Relaxed point defects in BaInF5 (P21/c)

Each is one defect in a periodic cell, named by the atoms that it adds and removes. Nearby atoms may have rearranged, and its site needn't be the most stable one. Unless it was free, the lattice is the bulk crystal's, which may come from another functional.

One interstitial Cu atom (Ba16CuF80In16, charge +1), loosely relaxed in r2SCAN:
113
Lattice="7.5876 -7.7073 -0.0069 7.5876 7.7073 -0.0069 -1.526 0 15.5446" pbc="T T T"
Cu 11.229 -3.929 0.093
F 7.851 -5.145 0.509
F 10.256 0.716 0.528
F 2.727 0.79 0.598
F 7.768 2.525 0.573
F 2.227 -2.242 1.093
F 9.916 -2.176 1.169
Ba 12.784 1.203 1.324
F 5.052 -3.845 1.355
Ba 5.275 1.11 1.396
F 4.926 3.883 1.447
F 7.554 7.576 1.549
F 7.567 -0.185 1.551
In 1.292 1.427 1.922
In 8.889 1.378 1.902
Ba 7.333 -2.752 2.139
Ba 7.369 4.992 2.154
F 10.231 -4.694 2.346
F 4.854 -1.315 2.349
F 10.374 2.793 2.328
F 12.52 -1.306 2.391
In 3.576 -2.926 2.498
In 11.113 -2.723 2.79
F 7.403 -5.432 3.13
F 7.456 2.226 3.175
F 9.743 0.273 3.468
F 2.085 0.382 3.543
F 9.574 5.063 3.772
F 9.43 -2.57 3.899
F 4.817 1.245 3.988
F 12.431 1.244 3.971
F 4.821 -3.512 4.12
F 4.862 4.138 4.173
F 6.892 -1.49 4.553
F 6.978 6.123 4.603
F 11.588 -1.192 5.162
In 10.831 0.873 5.202
In 3.231 0.919 5.261
F 3.995 -1.085 5.415
F 1.976 2.544 5.417
F 9.558 2.483 5.377
Ba 7.057 -6.583 5.623
Ba 7.064 1.117 5.658
In 5.53 -2.465 5.795
In 5.553 5.233 5.85
F 6.882 -4.004 6.116
F 6.902 3.704 6.201
F 9.356 -0.074 6.3
F 1.727 -0.026 6.331
Ba 9.24 5.028 6.423
Ba 9.169 -2.698 6.518
F 12.159 1.407 6.682
F 4.585 1.536 6.686
F 4.172 -3.287 7.093
F 4.146 4.516 7.147
F 6.572 -1.341 7.201
F 6.523 6.432 7.215
F 7.097 -6.43 8.327
F 7.09 1.282 8.342
F 9.496 -4.52 8.429
F 9.473 3.236 8.408
F 1.473 -1.496 8.848
F 9.05 -1.528 8.871
Ba 4.41 -5.066 9.088
Ba 4.453 2.661 9.078
F 4.292 0.022 9.188
F 11.913 -0.005 9.201
F 6.748 -3.736 9.361
F 6.753 3.982 9.374
In 8.093 -5.271 9.716
In 8.11 2.451 9.725
Ba 6.568 -1.143 9.902
Ba 6.584 6.552 9.917
F 11.654 -2.56 10.149
F 4.084 -2.536 10.117
F 9.648 1.081 10.134
In 2.817 -0.923 10.301
In 10.412 -0.925 10.295
F 2.053 1.112 10.266
F 6.671 -6.176 10.952
F 6.702 1.528 10.962
F 8.781 -4.175 11.392
F 8.807 3.519 11.395
F 1.231 -1.255 11.569
F 8.812 -1.232 11.554
F 4.055 -5.051 11.742
F 4.168 2.617 11.713
F 11.587 -0.359 11.982
F 4.009 -0.339 11.977
F 6.204 -2.303 12.369
F 6.183 5.377 12.386
In 2.521 2.846 12.872
In 10.061 2.949 13.021
F 3.274 -2.774 13.211
F 10.812 -2.842 13.18
F 1.191 1.325 13.156
F 8.791 1.332 13.158
Ba 6.243 -5.015 13.357
Ba 6.335 2.74 13.406
In 4.795 -1.387 13.618
In 12.347 -1.423 13.612
F 6.131 -7.602 13.95
F 6.124 0.171 13.95
F 8.581 -3.901 14.164
Ba 0.902 -1.165 14.215
Ba 8.44 -1.099 14.157
F 8.593 3.879 14.164
F 3.776 2.303 14.441
F 11.409 2.27 14.427
F 10.969 -0.694 14.943
F 5.879 -2.518 14.986
F 3.425 -0.638 14.952
F 5.734 5.096 15.01

One interstitial Cu atom (Ba16CuF80In16, charge +3), loosely relaxed in r2SCAN:
113
Lattice="7.5876 -7.7073 -0.0069 7.5876 7.7073 -0.0069 -1.526 0 15.5446" pbc="T T T"
Cu 11.378 -3.838 0.017
F 7.964 -5.069 0.538
F 10.213 0.556 0.519
F 2.779 0.867 0.647
F 7.698 2.438 0.558
F 10.443 -2.549 0.821
F 2.223 -2.257 1.112
F 4.968 -3.951 1.315
Ba 12.771 1.105 1.268
F 4.985 3.867 1.33
F 7.596 -0.313 1.548
F 0 -0.09 1.59
Ba 5.285 0.996 1.583
In 8.859 1.298 1.875
In 1.335 1.467 1.978
Ba 7.179 -2.838 2.136
Ba 7.42 5.008 2.173
F 4.837 -1.428 2.338
F 12.512 -1.412 2.313
F 10.314 2.723 2.302
F 2.812 3.046 2.338
In 3.535 -3.026 2.508
In 11.143 -2.706 3.024
F 7.468 -5.39 3.174
F 7.438 2.098 3.171
F 9.86 0.17 3.351
F 2.164 0.381 3.543
F 9.289 -2.578 3.746
F 9.571 5.018 3.803
F 12.501 1.113 3.934
F 4.836 -3.568 4.09
F 4.885 1.162 4.094
F 5.031 4.03 4.099
F 6.862 -1.506 4.532
F 6.953 6.13 4.593
F 11.514 -1.416 4.962
In 10.851 0.828 5.121
In 3.248 0.895 5.316
F 9.584 2.44 5.343
F 3.932 -1.137 5.427
F 2.059 2.576 5.354
Ba 7.063 -6.59 5.628
Ba 7.1 1.092 5.711
In 5.501 -2.479 5.77
In 5.584 5.189 5.849
F 6.85 -4.017 6.119
F 9.397 -0.168 6.176
F 1.712 -0.005 6.349
F 6.925 3.682 6.26
Ba 9.122 -2.738 6.499
Ba 9.244 5.057 6.482
F 12.157 1.274 6.641
F 4.598 1.509 6.74
F 4.154 -3.326 7.065
F 4.122 4.519 7.098
F 6.528 -1.326 7.166
F 6.522 6.409 7.208
F 7.118 -6.43 8.335
F 9.52 -4.55 8.449
F 7.104 1.289 8.376
F 9.475 3.292 8.444
F 9.021 -1.503 8.794
F 1.479 -1.294 8.896
Ba 4.39 -5.074 9.053
Ba 4.511 2.707 9.07
F 11.925 -0.027 9.179
F 6.72 -3.713 9.26
F 4.222 0.131 9.297
F 6.788 4.005 9.38
In 8.06 -5.22 9.702
Ba 6.512 -1.124 9.837
In 8.131 2.462 9.757
Ba 6.577 6.569 9.915
F 9.712 1.135 10.108
F 11.522 -2.618 10.194
F 4.045 -2.472 10.167
In 10.379 -0.904 10.219
In 2.797 -0.851 10.405
F 2.146 1.417 10.612
F 6.692 -6.158 10.957
F 6.736 1.538 10.995
F 8.734 -1.151 11.432
F 8.803 3.574 11.424
F 8.556 -4.035 11.455
F 1.165 -1.116 11.615
F 4.072 -5.008 11.733
F 4.332 2.599 11.854
F 11.489 -0.383 11.978
F 3.926 -0.228 12.093
F 6.22 -2.168 12.389
F 6.169 5.377 12.364
In 2.472 2.766 12.546
In 10.099 3.032 13.017
F 10.769 -2.975 13.181
F 8.805 1.429 13.155
F 3.317 -2.713 13.259
F 1.144 1.431 13.26
Ba 6.216 -5.004 13.366
Ba 6.466 2.821 13.42
In 12.315 -1.457 13.558
In 4.81 -1.313 13.664
Ba 8.394 -0.998 13.948
F 13.658 0.09 13.946
F 6.093 0.283 13.989
F 8.667 3.955 14.208
F 8.645 -3.844 14.262
Ba 0.89 -1.094 14.274
F 11.408 2.244 14.412
F 3.212 2.611 14.742
F 10.891 -0.847 14.905
F 5.936 -2.443 15.009
F 3.442 -0.491 14.959
F 5.652 5.06 15.002

One interstitial Cu atom (Ba16CuF80In16, charge -1), loosely relaxed in r2SCAN:
113
Lattice="7.5876 -7.7073 -0.0069 7.5876 7.7073 -0.0069 -1.526 0 15.5446" pbc="T T T"
F 8.032 -5.127 0.529
F 7.882 2.592 0.498
F 10.34 0.689 0.563
F 2.774 0.653 0.699
F 9.999 -2.299 0.996
F 7.689 -0.129 1.245
Ba 5.326 1.315 1.221
F 2.429 -2.278 1.337
Ba 12.815 1.205 1.372
F 5.175 3.921 1.387
F 0.017 -0.095 1.527
F 5.203 -1.194 1.725
F 5.192 -3.952 1.796
Ba 7.512 -2.716 1.935
In 8.908 1.401 1.875
In 1.374 1.409 1.994
Ba 7.454 5.042 2.157
F 12.54 -1.3 2.328
F 10.346 2.842 2.298
F 2.922 2.787 2.366
In 11.265 -2.899 2.511
In 3.643 -2.996 2.941
F 7.496 -5.375 3.141
F 7.365 2.199 3.072
F 9.756 0.457 3.523
F 9.608 -2.629 3.69
Cu 5.322 -1.34 3.661
F 1.908 0.33 3.714
F 9.363 4.965 3.927
F 4.695 0.823 3.98
F 12.494 1.066 3.96
F 7.212 -0.952 4.052
F 4.823 4.187 4.187
F 6.912 6.197 4.633
F 3.996 -4.376 4.774
In 10.823 1.192 5.213
F 9.565 -5.11 5.375
F 11.577 -0.985 5.374
In 3.122 0.895 5.393
F 9.251 2.534 5.549
Ba 6.98 -6.534 5.617
In 5.247 -2.639 5.71
Ba 7.023 1.152 5.666
In 5.454 5.326 5.857
F 6.864 -3.972 6.02
F 3.748 -0.98 6.071
F 6.768 3.766 6.25
Ba 9.14 -2.553 6.317
F 9.381 0.074 6.294
F 1.535 0.125 6.52
Ba 9.137 5.071 6.529
F 4.553 1.728 6.621
F 12.151 1.487 6.766
F 6.589 -1.425 6.965
F 4.056 4.591 7.174
F 4.163 -3.273 7.336
F 6.536 6.381 7.289
F 9.419 -4.447 8.331
F 6.991 -6.385 8.352
F 7.07 1.265 8.37
F 9.446 3.252 8.481
F 9.043 -1.514 8.811
F 1.404 -1.536 8.943
F 4.248 0.025 9.09
Ba 4.371 2.706 9.061
Ba 4.389 -5.083 9.167
F 11.896 -0.03 9.171
F 6.703 -3.729 9.387
F 6.715 3.954 9.478
In 8.089 -5.234 9.671
Ba 6.52 -1.156 9.753
In 8.094 2.43 9.763
Ba 6.567 6.579 9.958
F 11.638 -2.57 10.138
F 2.035 1.105 10.115
F 9.659 1.079 10.148
F 4.039 -2.54 10.169
In 2.814 -0.896 10.292
In 10.396 -0.941 10.265
F 6.725 -6.155 10.972
F 6.724 1.457 10.984
F 8.891 -4.187 11.312
F 8.814 3.483 11.448
F 8.795 -1.231 11.51
F 1.287 -1.193 11.646
F 4.124 2.648 11.72
F 4.117 -5.055 11.815
F 4.176 -0.294 11.805
F 11.688 -0.364 11.894
F 6.198 -2.351 12.229
F 6.194 5.319 12.328
In 2.534 2.98 12.976
In 10.127 2.989 13.073
F 3.28 -2.706 13.22
F 10.885 -2.714 13.155
F 1.31 1.35 13.231
F 8.927 1.329 13.187
Ba 6.382 -4.97 13.389
Ba 6.393 2.742 13.353
In 4.868 -1.341 13.478
In 12.456 -1.375 13.575
F 6.272 -7.577 13.816
F 6.271 0.149 13.792
F 8.628 -3.786 14.066
Ba 8.57 -1.137 14.164
F 8.632 3.879 14.198
Ba 1.001 -1.186 14.374
F 3.93 2.5 14.415
F 3.908 -5.271 14.525
F 3.508 -0.358 14.645
F 5.881 -2.537 14.844
F 11.102 -0.551 14.865
F 5.969 5.271 14.988

One interstitial Cu atom (Ba16CuF80In16, atomic moments summing to 0.8 μB), relaxed in r2SCAN:
113
Lattice="7.5876 -7.7073 -0.0069 7.5876 7.7073 -0.0069 -1.526 0 15.5446" pbc="T T T"
F 7.597 -5.374 0.091
Cu 9.134 -4.158 0.392
F 7.835 2.506 0.504
F 10.26 0.612 0.642
F 2.775 0.446 0.806
F 9.951 -2.443 1.026
F 9.778 5.245 1.05
Ba 12.845 1.221 1.297
F 5.057 -3.817 1.353
Ba 5.226 1.206 1.387
F 5.053 3.845 1.376
F 7.528 -0.118 1.631
F 0.015 -0.023 1.647
In 8.88 1.431 1.935
In 1.394 1.59 1.966
Ba 7.311 5.1 2.149
Ba 7.191 -2.603 2.344
F 4.784 -1.295 2.348
F 12.365 -1.341 2.37
F 10.451 2.738 2.391
In 3.56 -2.945 2.513
In 11.223 -3.045 2.641
F 3.254 2.566 3.026
F 7.288 -5.293 3.083
F 7.472 2.398 3.142
F 9.502 0.369 3.644
F 1.828 0.418 3.706
F 9.555 -2.622 3.752
F 9.559 5.077 3.764
F 12.406 1.235 3.921
F 5.045 0.984 4.045
F 4.912 -3.398 4.119
F 5.022 4.225 4.204
F 6.999 6.24 4.64
F 7.006 -1.411 4.7
In 3.273 1.042 5.138
In 10.837 0.952 5.203
F 3.957 -1.054 5.428
F 11.585 -1.081 5.363
F 9.635 2.616 5.404
Ba 7.134 -6.495 5.525
F 9.563 -5.069 5.462
Ba 7.136 1.258 5.646
In 5.528 -2.361 5.856
In 5.58 5.33 5.89
F 6.906 -3.895 6.135
F 6.956 3.816 6.268
Ba 9.23 -2.585 6.428
F 1.834 0.133 6.392
F 9.386 0.067 6.403
Ba 9.255 5.184 6.413
F 12.224 1.522 6.614
F 4.6 1.668 6.604
F 4.154 -3.221 7.11
F 4.17 4.565 7.17
F 6.533 -1.283 7.296
F 6.607 6.487 7.255
F 7.049 -6.281 8.186
F 7.015 1.301 8.322
F 9.434 3.243 8.337
F 9.48 -4.391 8.424
F 9.003 -1.525 8.847
F 1.462 -1.544 8.906
Ba 4.377 -5.064 8.991
Ba 4.392 2.652 9.061
F 4.289 0.012 9.216
F 11.897 -0.005 9.165
F 6.692 3.98 9.317
F 6.674 -3.75 9.494
In 8.086 -5.265 9.628
In 8.07 2.472 9.659
Ba 6.549 -1.133 9.949
Ba 6.571 6.521 9.921
F 4.072 -2.555 10.117
F 11.619 -2.555 10.112
F 2.004 1.062 10.125
F 9.577 1.065 10.074
In 10.382 -0.919 10.246
In 2.818 -0.935 10.338
F 6.67 -6.31 10.793
F 6.667 1.569 10.932
F 8.822 3.552 11.286
F 8.716 -4.292 11.388
F 8.811 -1.26 11.54
F 3.945 -5.115 11.607
F 1.243 -1.238 11.624
F 4.008 2.609 11.721
F 11.555 -0.372 11.94
F 4.086 -0.416 11.983
F 6.07 5.224 12.27
F 6.208 -2.376 12.402
In 9.997 2.942 12.939
In 2.428 2.902 12.989
Ba 6.174 -5.103 13.057
F 8.72 1.332 13.101
F 3.339 -2.847 13.241
F 10.769 -2.808 13.203
F 1.16 1.311 13.239
Ba 6.253 2.694 13.382
In 12.371 -1.46 13.541
In 4.847 -1.449 13.67
F 13.797 0.03 13.661
F 6.194 0.106 13.903
F 8.527 3.886 14.044
F 8.45 -3.829 14.058
Ba 8.554 -1.109 14.158
Ba 0.915 -1.184 14.296
F 11.329 2.191 14.296
F 3.751 2.306 14.447
F 11.076 -0.663 14.916
F 3.485 -0.662 14.963
F 5.839 5.173 14.962
F 5.987 -2.501 15.098

One interstitial Cu atom (Ba16CuF80In16, charge +2, atomic moments summing to 1 μB), loosely relaxed in r2SCAN:
113
Lattice="7.5876 -7.7073 -0.0069 7.5876 7.7073 -0.0069 -1.526 0 15.5446" pbc="T T T"
Cu 11.381 -3.848 0.022
F 7.948 -5.086 0.544
F 10.225 0.631 0.505
F 2.74 0.804 0.627
F 7.723 2.477 0.562
F 10.325 -2.53 0.925
F 2.224 -2.263 1.104
F 5.016 -3.918 1.341
Ba 12.771 1.132 1.291
F 7.591 -0.265 1.535
Ba 5.267 1.055 1.513
F 5.012 3.855 1.452
F -0.018 -0.1 1.593
In 8.87 1.335 1.88
In 1.328 1.444 1.974
Ba 7.254 -2.807 2.13
Ba 7.397 5.002 2.169
F 4.861 -1.386 2.347
F 10.344 2.752 2.309
F 12.545 -1.362 2.36
F 2.814 2.935 2.393
In 3.564 -2.984 2.504
In 11.192 -2.77 2.909
F 7.466 -5.39 3.174
F 7.447 2.135 3.174
F 9.832 0.207 3.371
F 2.122 0.357 3.565
F 9.384 -2.617 3.762
F 9.582 5.023 3.791
F 12.485 1.162 3.943
F 4.842 -3.551 4.1
F 4.881 1.155 4.059
F 4.977 4.037 4.183
F 6.912 -1.539 4.548
F 6.973 6.112 4.611
F 11.544 -1.345 5.002
In 10.851 0.824 5.136
In 3.253 0.899 5.295
F 3.957 -1.127 5.429
F 9.586 2.442 5.355
F 2.02 2.548 5.387
Ba 7.065 -6.595 5.624
Ba 7.088 1.111 5.697
In 5.516 -2.478 5.78
In 5.566 5.215 5.865
F 6.86 -4.022 6.138
F 9.375 -0.145 6.195
F 1.724 -0.011 6.347
F 6.913 3.698 6.281
Ba 9.146 -2.727 6.475
Ba 9.246 5.052 6.461
F 12.152 1.294 6.656
F 4.593 1.531 6.724
F 4.162 -3.319 7.074
F 4.119 4.543 7.133
F 6.533 -1.317 7.175
F 6.522 6.425 7.221
F 7.117 -6.433 8.326
F 9.518 -4.544 8.425
F 7.104 1.294 8.368
F 9.471 3.291 8.44
F 9.042 -1.517 8.814
F 1.481 -1.313 8.877
Ba 4.392 -5.064 9.066
Ba 4.485 2.712 9.085
F 11.92 -0.003 9.19
F 6.729 -3.712 9.261
F 4.253 0.124 9.292
F 6.778 4.015 9.378
In 8.072 -5.23 9.689
Ba 6.539 -1.123 9.848
In 8.119 2.471 9.75
Ba 6.577 6.58 9.918
F 9.686 1.128 10.11
F 11.604 -2.56 10.169
F 4.051 -2.463 10.154
In 10.387 -0.9 10.246
In 2.795 -0.837 10.381
F 2.104 1.335 10.533
F 6.669 -6.136 10.94
F 6.703 1.559 10.981
F 8.633 -4.05 11.383
F 8.805 3.559 11.415
F 8.751 -1.152 11.474
F 1.175 -1.158 11.598
F 4.064 -5.018 11.739
F 4.236 2.618 11.81
F 11.525 -0.357 11.973
F 3.911 -0.244 12.091
F 6.203 -2.187 12.373
F 6.176 5.378 12.368
In 2.435 2.803 12.668
In 10.075 2.983 13.017
F 10.788 -2.9 13.133
F 8.776 1.382 13.148
F 3.286 -2.748 13.232
F 1.105 1.365 13.189
Ba 6.24 -5.004 13.376
Ba 6.385 2.79 13.418
In 12.315 -1.45 13.564
In 4.783 -1.349 13.647
Ba 8.393 -1.059 14.026
F 13.666 0.087 13.95
F 6.077 0.241 13.992
F 8.628 -3.854 14.143
Ba 0.88 -1.134 14.248
F 8.62 3.912 14.181
F 11.406 2.249 14.42
F 3.325 2.563 14.644
F 10.914 -0.799 14.919
F 5.896 -2.493 14.988
F 3.424 -0.567 14.973
F 5.665 5.061 14.996

One interstitial Ag atom (AgBa8F40In8), relaxed in r2SCAN with the lattice free:
57
Lattice="7.6266 0.0132 0.007 7.6398 7.7513 0.0258 13.7482 0.0608 15.6843" pbc="T T T"
F 2.684 0.817 0.439
F 7.763 2.467 0.582
F 10.072 5.61 1.112
Ba 5.209 1.111 1.446
F 15.275 7.527 1.61
F 12.78 3.744 1.796
In 8.947 1.353 1.893
Ba 7.522 4.917 2.132
F 10.122 3.075 2.236
F 12.661 6.355 2.475
In 11.254 4.859 2.639
F 10.26 0.462 3.233
F 7.518 2.069 3.221
F 9.6 5.268 3.787
F 12.527 1.542 4.05
F 11.995 4.326 4.574
F 14.636 5.756 4.643
In 10.891 1.03 5.23
F 9.405 2.513 5.349
F 12.165 7.014 5.592
F 16.8 7.459 5.636
Ba 6.924 1.109 5.694
In 13.2 5.234 6.029
Ba 16.87 4.95 6.393
F 14.487 3.659 6.469
F 12.199 1.897 6.767
F 14.399 6.384 7.325
F 11.77 4.778 7.427
Ag 9.937 0.622 7.78
F 14.905 1.307 8.476
F 17.209 3.256 8.539
F 16.907 6.276 8.976
Ba 12.144 2.852 9.3
F 12.026 0.154 9.482
F 14.479 4.105 9.512
In 15.809 2.566 9.886
Ba 21.976 6.688 10.036
F 17.245 1.066 10.307
F 19.5 5.302 10.36
In 18.171 6.845 10.549
F 14.338 1.707 11.076
F 16.699 3.615 11.447
F 24.132 6.509 11.702
F 19.377 2.693 11.949
F 19.216 7.467 12.272
F 21.494 5.512 12.49
F 16.471 1.404 13.241
In 17.764 3.001 13.2
F 18.602 4.979 13.404
Ba 21.578 2.767 13.619
In 20.137 6.374 13.807
F 13.869 0.151 14.062
F 23.854 3.981 14.21
Ba 23.882 6.648 14.36
F 19.057 2.373 14.67
F 21.177 5.181 15.137
F 26.412 7.121 15.166
